Relaxed surfaces of SiTe (P-3m1)

Miller indices refer to the conventional cell with roughly a = 3.9 Å, c = 8.1 Å. A slab's termination, or an adsorbate's site, needn't be the most stable one. Unless it was free, the lattice is the bulk crystal's, which may come from another functional.

A (0001) slab (4 Si and 4 Te atoms), relaxed in r2SCAN+rVV10:
8
Lattice="3.8225 0 0 -1.9113 3.3104 0 0 0 29.0383" pbc="T T F"
Si 0 0 6.821
Te 0 2.207 8.334
Te 1.911 1.103 11.763
Si 0 0 13.259
Si 0 0 15.78
Te 0 2.207 17.276
Te 1.911 1.103 20.704
Si 0 0 22.218

A (0001) slab (4 Si and 4 Te atoms), relaxed in r2SCAN+rVV10:
8
Lattice="3.8225 0 0 -1.9113 3.3104 0 0 0 28.4078" pbc="T T F"
Te 1.911 1.103 7.175
Si 0 0 8.671
Si 0 0 11.172
Te 0 2.207 12.68
Te 1.911 1.103 15.728
Si 0 0 17.235
Si 0 0 19.737
Te 0 2.207 21.233
